Computed properties of Cu2SnSiF12 (P-1)

Cu2SnSiF12 was modelled from CuSiF6 (P-1; itself a constructed crystal) by replacing 50% of the Si by Sn in an ordered pattern.

How was it computed?
HSE06: hybrid DFT (VASP), gave the structure
r2SCAN: meta-GGA DFT (VASP), relaxed for itself
SevenNet-l3i5: machine-learned potential, relaxed for itself

Computing times, on virtual CPUs of a shared Intel Xeon server
Method | k-points | One run
HSE06 (VASP) | 3×3×2 | not given
r2SCAN (VASP) | 5×5×4 | not given
TM (VASP) | 5×5×4 | not given
B3PW91 (VASP) | 3×3×2 | not given
SevenNet-l3i5 | n/a | 1 s on 1 CPU
PBEsol+DMFT (w2dynamics) | 8×6×6 | 19 min on 16 CPUs
One run is the wall time to compute the 16-atom cell from scratch, at fixed geometry with those k-points, plus any analysis of its bands, orbitals and charges, which differs between methods. Semilocal runs correct the energies, forces and stresses of HSE06 (VASP) for a coarse k-mesh, and a single run's time leaves them out. DMFT's k-points and times are for primitive cells, which can have fewer atoms, and one run covers its bands and all the iterations of its loop.

The HSE06 k-mesh is coarse, which can put its gap about 0.1 eV off. The spins were started parallel, and another order may lie lower.

What does the calculation predict?
Property | Method and value
Band gap (eV) | HSE06 gives 3.99, r2SCAN gives 0.79
Formation energy (eV/atom) | HSE06 gives −2.520, r2SCAN gives −2.573, SevenNet-l3i5 gives −2.331
Spin moment per atom (μB) | HSE06 gives 0.12, r2SCAN gives 0.12
Volume per atom (Å³) | HSE06 gives 12.83, r2SCAN gives 11.87, SevenNet-l3i5 gives 12.83
Bulk modulus (GPa) | SevenNet-l3i5 gives 28

In HSE06 the valence edge is mainly Cu d. Dynamical mean-field theory (PBEsol+DMFT in w2dynamics; U = 9.4 eV and J = 0.98 eV on Cu d; a static U of 12 eV on F p) describes the paramagnet at 600 K. Such results depend on U and J, and a gap is typically 0.6 eV off. The paramagnet is an insulator, whose states are 76% Cu d just below the gap and 62% just above. It has a gap of about 6.3 eV and unscreened d moments of up to 1.0 μB.

What is known of its stability?
At 0 K, SevenNet-l3i5 finds a vibration that is very soft or unstable. Its HSE06 energy of mixing from CuSiF6 and CuSnF6 in the P-1 structure is +11 meV/atom.

Where are the atoms?
The crystal is triclinic, P-1 (No. 2), with a = 5.117 Å, b = 5.384 Å, c = 7.471 Å, α = 86.8°, β = 90.0°, γ = 88.1°. Its sites are F 2i (0.686, 0.178, 0.054), 2i (0.208, 0.743, 0.548), 2i (0.394, 0.512, 0.252), 2i (0.104, 0.013, 0.285), 2i (0.184, 0.318, 0.950), 2i (0.238, 0.189, 0.555); Sn 1e (1/2, 1/2, 0); Si 1b (0, 0, 1/2); Cu 1a (0, 0, 0), 1h (1/2, 1/2, 1/2).